Relaxed structures: Fm-3m Al(111) on Fd-3m LuRh2(110)

11 cells of Al(111) on 2 of LuRh2(110), with [2-31] along [001]; the film is strained by +4.5% and −2.0% in the plane and −0.7% along its normal. The learned potential PET-MAD placed the film on the substrate, for up to three pairs of terminations. DFT then relaxed up to 6 Å on each side of the interface, with the rest of the substrate held and the rest of the film rigid, and the same atoms of each slab alone.

The interface (Al66Lu20Rh40), relaxed in r2SCAN+rVV10:
126
Lattice="0 7.3894 0 -10.4503 0 0 0 0 38.4" pbc="T T F"
Lu -7.839 7.254 6.948
Lu -2.614 7.254 6.948
Lu -10.449 1.974 6.95
Lu -5.224 1.974 6.95
Rh -9.14 4.62 6.984
Rh -6.526 4.613 6.982
Rh -3.915 4.62 6.984
Rh -1.3 4.613 6.982
Rh -7.837 2.686 7.982
Rh -2.611 2.686 7.982
Rh -5.227 6.549 7.981
Rh -0.002 6.549 7.981
Rh -9.138 0.918 9.413
Rh -6.525 0.927 9.415
Rh -3.913 0.918 9.413
Rh -1.3 0.927 9.415
Lu -5.226 3.728 9.46
Lu 0 3.728 9.46
Lu -7.836 5.504 9.461
Lu -2.611 5.504 9.461
Rh -7.839 2.798 10.631
Rh -2.614 2.798 10.631
Rh -5.224 6.437 10.632
Rh 0.001 6.437 10.632
Lu -7.838 0 11.993
Lu -2.613 0 11.993
Lu -5.225 1.847 11.993
Lu 0 1.847 11.993
Rh -9.144 4.618 11.993
Rh -6.531 4.618 11.993
Rh -3.919 4.618 11.993
Rh -1.306 4.618 11.993
Rh -7.881 2.704 13.202
Rh -2.6 2.76 13.243
Rh -5.171 6.486 13.283
Rh -0.026 6.453 13.276
Lu -7.841 5.538 14.522
Rh -9.157 0.847 14.602
Rh -6.523 0.924 14.551
Rh -1.298 0.935 14.594
Rh -3.898 0.997 14.636
Lu -5.228 3.708 14.557
Lu -0.015 3.722 14.595
Lu -2.618 5.526 14.584
Rh -7.864 2.777 15.739
Rh -2.505 2.864 15.867
Rh -0.102 6.423 15.916
Rh -5.196 6.526 15.902
Rh -9.152 4.619 17.045
Rh -6.551 4.598 16.978
Rh -3.922 4.608 17.064
Lu -7.775 7.354 17.11
Lu -5.15 1.897 17.164
Lu -0.045 2 17.22
Lu -2.549 7.162 17.226
Rh -1.268 4.634 17.932
Rh -7.807 2.625 18.345
Rh -2.779 2.35 18.55
Rh -10.042 6.818 18.642
Rh -5.561 6.424 18.837
Al -3.522 4.993 19.388
Al -6.337 4.149 19.473
Al -9.371 4.233 19.477
Al -3.836 0.337 19.882
Al -1.269 0.896 19.873
Al -6.426 1.233 19.892
Al -9.116 1.392 19.979
Al -7.9 6.368 19.958
Al -1.312 3.365 20.198
Al -1.145 5.84 20.159
Al -4.273 2.778 20.441
Al -5.573 6.039 21.459
Al -10.399 0.019 22.293
Al -7.592 0.609 22.302
Al -9.472 2.69 22.339
Al -6.514 3.392 22.289
Al -8.481 5.28 22.314
Al -2.749 6.803 22.279
Al -4.801 1.192 22.407
Al -1.892 2.042 22.432
Al -3.703 4.237 22.435
Al -0.864 4.702 22.468
Al -5.99 0.324 24.629
Al -3.14 0.996 24.629
Al -0.29 1.668 24.629
Al -7.89 2.339 24.629
Al -5.04 3.011 24.629
Al -2.19 3.683 24.629
Al -9.79 4.355 24.629
Al -6.94 5.026 24.629
Al -4.09 5.698 24.629
Al -1.24 6.37 24.629
Al -8.84 7.042 24.629
Al -1.557 0.548 26.911
Al -9.157 1.22 26.911
Al -6.307 1.891 26.911
Al -3.457 2.563 26.911
Al -0.607 3.235 26.911
Al -8.207 3.907 26.911
Al -5.357 4.579 26.911
Al -2.507 5.25 26.911
Al -10.107 5.922 26.911
Al -7.257 6.594 26.911
Al -4.407 7.266 26.911
Al -10.407 0.134 29.184
Al -7.557 0.806 29.184
Al -4.707 1.478 29.184
Al -1.857 2.15 29.184
Al -9.457 2.821 29.184
Al -6.607 3.493 29.184
Al -3.757 4.165 29.184
Al -0.907 4.837 29.184
Al -8.507 5.508 29.184
Al -5.657 6.18 29.184
Al -2.807 6.852 29.184
Al -5.964 0.371 31.487
Al -3.114 1.043 31.487
Al -0.264 1.715 31.487
Al -7.864 2.386 31.487
Al -5.014 3.058 31.487
Al -2.164 3.73 31.487
Al -9.764 4.402 31.487
Al -6.914 5.073 31.487
Al -4.064 5.745 31.487
Al -1.214 6.417 31.487
Al -8.814 7.089 31.487

The strained slab of Fm-3m Al(111) alone (Al66), relaxed in r2SCAN+rVV10:
66
Lattice="0 7.3894 0 -10.4503 0 0 0 0 25.6" pbc="T T F"
Al -1.609 0.467 7.085
Al -9.209 1.138 7.084
Al -6.358 1.812 7.084
Al -3.507 2.485 7.083
Al -0.657 3.153 7.083
Al -8.259 3.826 7.084
Al -5.411 4.499 7.085
Al -2.561 5.169 7.084
Al -10.16 5.84 7.085
Al -7.31 6.514 7.085
Al -4.457 7.187 7.086
Al -0.008 0.039 9.387
Al -7.607 0.709 9.387
Al -4.758 1.384 9.387
Al -1.908 2.052 9.386
Al -9.507 2.723 9.387
Al -6.657 3.397 9.388
Al -3.808 4.07 9.386
Al -0.956 4.739 9.387
Al -8.557 5.41 9.388
Al -5.707 6.086 9.387
Al -2.857 6.753 9.387
Al -6.013 0.302 11.659
Al -3.162 0.974 11.659
Al -0.312 1.645 11.659
Al -7.912 2.317 11.659
Al -5.062 2.989 11.659
Al -2.212 3.661 11.659
Al -9.812 4.332 11.659
Al -6.963 5.004 11.659
Al -4.112 5.676 11.659
Al -1.262 6.348 11.659
Al -8.863 7.02 11.659
Al -1.579 0.526 13.941
Al -9.179 1.198 13.941
Al -6.329 1.869 13.941
Al -3.479 2.541 13.941
Al -0.629 3.213 13.941
Al -8.229 3.885 13.941
Al -5.379 4.556 13.941
Al -2.529 5.228 13.941
Al -10.129 5.9 13.941
Al -7.279 6.572 13.941
Al -4.429 7.243 13.941
Al -10.429 0.112 16.214
Al -7.579 0.784 16.214
Al -4.729 1.456 16.214
Al -1.879 2.127 16.214
Al -9.479 2.799 16.214
Al -6.629 3.471 16.214
Al -3.779 4.143 16.214
Al -0.929 4.815 16.214
Al -8.529 5.486 16.214
Al -5.679 6.158 16.214
Al -2.829 6.83 16.214
Al -5.986 0.349 18.517
Al -3.136 1.021 18.517
Al -0.286 1.692 18.517
Al -7.886 2.364 18.517
Al -5.036 3.036 18.517
Al -2.186 3.708 18.517
Al -9.787 4.379 18.517
Al -6.936 5.051 18.517
Al -4.086 5.723 18.517
Al -1.236 6.395 18.517
Al -8.836 7.067 18.517

The interface (Al66Lu20Rh40), relaxed in r2SCAN+rVV10:
126
Lattice="0 7.3894 0 -10.4503 0 0 0 0 40.32" pbc="T T F"
Rh -7.833 3.095 7.436
Rh -2.608 3.095 7.436
Lu -10.446 3.509 8.473
Lu -5.221 3.509 8.473
Lu -7.836 5.571 8.589
Lu -2.611 5.571 8.589
Rh -9.137 0.925 8.675
Rh -6.529 0.929 8.672
Rh -3.912 0.925 8.675
Rh -1.304 0.929 8.672
Rh -10.449 6.382 9.707
Rh -5.224 6.382 9.707
Rh -7.832 2.73 9.936
Rh -2.607 2.73 9.936
Rh -9.15 4.605 11.145
Rh -6.523 4.606 11.145
Rh -3.925 4.605 11.145
Rh -1.298 4.606 11.145
Lu -10.448 1.824 11.155
Lu -5.223 1.824 11.155
Lu -7.837 7.381 11.156
Lu -2.611 7.381 11.156
Rh -5.225 6.486 12.385
Rh 0.001 6.486 12.385
Rh -7.837 2.784 12.485
Rh -2.612 2.784 12.485
Rh -9.144 0.924 13.754
Rh -6.531 0.924 13.754
Rh -3.919 0.924 13.754
Rh -1.306 0.924 13.754
Lu -5.225 3.695 13.754
Lu 0 3.695 13.754
Lu -7.838 5.542 13.754
Lu -2.613 5.542 13.754
Rh -7.842 2.778 15.029
Rh -10.416 6.424 15.006
Rh -5.249 6.428 15.008
Rh -2.623 2.764 15.112
Lu -7.833 0.036 16.227
Lu -2.616 0.056 16.332
Lu -10.441 1.796 16.378
Lu -5.219 1.82 16.373
Rh -9.14 4.566 16.374
Rh -6.546 4.59 16.36
Rh -3.931 4.664 16.379
Rh -1.311 4.672 16.355
Rh -7.789 2.531 17.558
Rh -2.601 2.856 17.714
Rh -10.416 6.528 17.666
Rh -5.279 6.525 17.67
Lu -7.83 5.785 18.744
Lu -0.034 3.689 18.839
Lu -2.606 5.619 18.831
Lu -5.218 3.671 18.915
Rh -3.921 0.989 18.963
Rh -1.34 0.971 19.041
Rh -9.141 1.072 19.364
Rh -6.556 1.115 19.628
Rh -7.892 3.469 19.973
Al -5.163 6.62 20.182
Al -0.059 6.565 20.199
Rh -2.675 2.885 20.54
Al -2.532 0.248 21.175
Al -4.768 1.754 21.296
Al -0.226 1.861 21.258
Al -8.13 7.204 21.386
Al -1.278 4.59 21.535
Al -9.196 4.562 21.612
Al -3.854 4.81 21.551
Al -6.541 4.862 21.599
Al -7.316 2.188 21.81
Al -2.897 2.652 23.183
Al -3.981 7.319 23.585
Al -1.14 0.59 23.674
Al -8.78 1.211 23.759
Al -0.156 3.304 23.774
Al -9.695 5.98 23.789
Al -6.808 6.635 23.77
Al -5.744 1.938 23.881
Al -7.765 3.941 23.899
Al -4.945 4.603 23.896
Al -2.126 5.318 23.888
Al -9.969 0.182 26.062
Al -7.119 0.854 26.062
Al -4.269 1.526 26.062
Al -1.419 2.198 26.062
Al -9.019 2.869 26.062
Al -6.169 3.541 26.062
Al -3.319 4.213 26.062
Al -0.469 4.885 26.062
Al -8.069 5.557 26.062
Al -5.219 6.228 26.062
Al -2.369 6.9 26.062
Al -5.535 0.406 28.343
Al -2.685 1.078 28.343
Al -10.286 1.75 28.343
Al -7.436 2.422 28.343
Al -4.585 3.093 28.343
Al -1.735 3.765 28.343
Al -9.336 4.437 28.343
Al -6.486 5.109 28.343
Al -3.635 5.78 28.343
Al -0.785 6.452 28.343
Al -8.386 7.124 28.343
Al -1.085 0.664 30.616
Al -8.685 1.336 30.616
Al -5.835 2.008 30.616
Al -2.985 2.68 30.616
Al -0.135 3.352 30.616
Al -7.735 4.023 30.616
Al -4.885 4.695 30.616
Al -2.035 5.367 30.616
Al -9.636 6.039 30.616
Al -6.785 6.71 30.616
Al -3.935 7.382 30.616
Al -9.943 0.229 32.919
Al -7.093 0.901 32.919
Al -4.243 1.573 32.919
Al -1.393 2.245 32.919
Al -8.993 2.916 32.919
Al -6.143 3.588 32.919
Al -3.293 4.26 32.919
Al -0.443 4.932 32.919
Al -8.043 5.604 32.919
Al -5.193 6.275 32.919
Al -2.343 6.947 32.919

The interface (Al66Lu20Rh40), relaxed in r2SCAN+rVV10:
126
Lattice="0 7.3894 0 -10.4503 0 0 0 0 38.4" pbc="T T F"
Rh -7.836 3.035 6.563
Rh -2.611 3.035 6.563
Rh -10.448 6.205 6.562
Rh -5.223 6.205 6.562
Lu -10.448 3.604 7.571
Lu -5.223 3.604 7.571
Lu -7.835 5.625 7.574
Lu -2.61 5.625 7.574
Rh -9.143 0.923 7.766
Rh -6.533 0.921 7.767
Rh -3.918 0.923 7.766
Rh -1.308 0.921 7.767
Rh -7.835 2.77 9.064
Rh -2.61 2.77 9.064
Rh -10.446 6.462 9.062
Rh -5.221 6.462 9.062
Lu -5.224 1.848 10.289
Lu 0.001 1.848 10.289
Rh -9.143 4.618 10.347
Rh -6.531 4.619 10.344
Rh -3.918 4.618 10.347
Rh -1.306 4.619 10.344
Lu -7.838 7.383 10.288
Lu -2.612 7.383 10.288
Rh -7.838 2.771 11.652
Rh -2.613 2.771 11.652
Rh -5.225 6.466 11.652
Rh 0 6.466 11.652
Rh -9.144 0.924 12.958
Rh -6.531 0.924 12.958
Rh -3.919 0.924 12.958
Rh -1.306 0.924 12.958
Lu -5.225 3.695 12.958
Lu 0 3.695 12.958
Lu -7.838 5.542 12.958
Lu -2.613 5.542 12.958
Rh -7.835 2.741 14.277
Rh -2.615 2.731 14.293
Rh -10.439 6.51 14.294
Rh -5.225 6.481 14.273
Lu -2.613 0.054 15.53
Lu -10.44 1.775 15.531
Rh -9.137 4.626 15.529
Rh -3.916 4.61 15.534
Rh -1.3 4.625 15.5
Lu -7.823 0.037 15.565
Lu -5.226 1.817 15.56
Rh -6.53 4.608 15.556
Rh -7.862 2.769 16.887
Rh -2.559 2.815 16.917
Rh -0.02 6.417 16.924
Rh -5.213 6.46 16.88
Lu -10.444 3.596 17.962
Lu -5.209 3.704 18.035
Lu -7.865 5.567 18.034
Lu -2.597 5.587 17.975
Rh -3.889 0.969 18.254
Rh -9.113 0.834 18.377
Rh -1.288 0.909 18.409
Rh -6.495 0.957 18.375
Al -7.817 2.752 19.401
Al -5.188 6.535 19.398
Al -2.556 2.779 19.509
Al -0.046 6.407 19.506
Al -5.107 1.777 20.346
Al -7.797 0.088 20.384
Al -2.658 0.113 20.36
Al -10.409 1.678 20.401
Al -9.49 4.329 20.66
Al -6.594 4.709 20.674
Al -3.753 4.765 20.673
Al -3.211 2.477 22.438
Al -4.255 7.136 22.568
Al -1.324 0.471 22.72
Al -8.924 1.105 22.703
Al -0.414 3.137 22.746
Al -9.91 5.864 22.737
Al -6.136 1.732 22.779
Al -7.986 3.766 22.809
Al -2.246 5.181 22.8
Al -7.043 6.457 22.787
Al -5.146 4.402 22.883
Al -10.195 0.026 25.02
Al -7.345 0.698 25.02
Al -4.495 1.369 25.02
Al -1.645 2.041 25.02
Al -9.245 2.713 25.02
Al -6.395 3.384 25.02
Al -3.545 4.056 25.02
Al -0.695 4.728 25.02
Al -8.295 5.4 25.02
Al -5.445 6.072 25.02
Al -2.595 6.743 25.02
Al -5.762 0.25 27.301
Al -2.912 0.921 27.301
Al -0.062 1.593 27.301
Al -7.662 2.265 27.301
Al -4.812 2.937 27.301
Al -1.962 3.608 27.301
Al -9.562 4.28 27.301
Al -6.712 4.952 27.301
Al -3.862 5.624 27.301
Al -1.012 6.295 27.301
Al -8.612 6.967 27.301
Al -1.312 0.508 29.574
Al -8.912 1.179 29.574
Al -6.062 1.851 29.574
Al -3.212 2.523 29.574
Al -0.362 3.195 29.574
Al -7.962 3.867 29.574
Al -5.112 4.538 29.574
Al -2.262 5.21 29.574
Al -9.862 5.882 29.574
Al -7.012 6.554 29.574
Al -4.162 7.225 29.574
Al -10.169 0.073 31.877
Al -7.319 0.744 31.877
Al -4.469 1.416 31.877
Al -1.619 2.088 31.877
Al -9.219 2.76 31.877
Al -6.369 3.431 31.877
Al -3.519 4.103 31.877
Al -0.669 4.775 31.877
Al -8.269 5.447 31.877
Al -5.419 6.119 31.877
Al -2.569 6.79 31.877
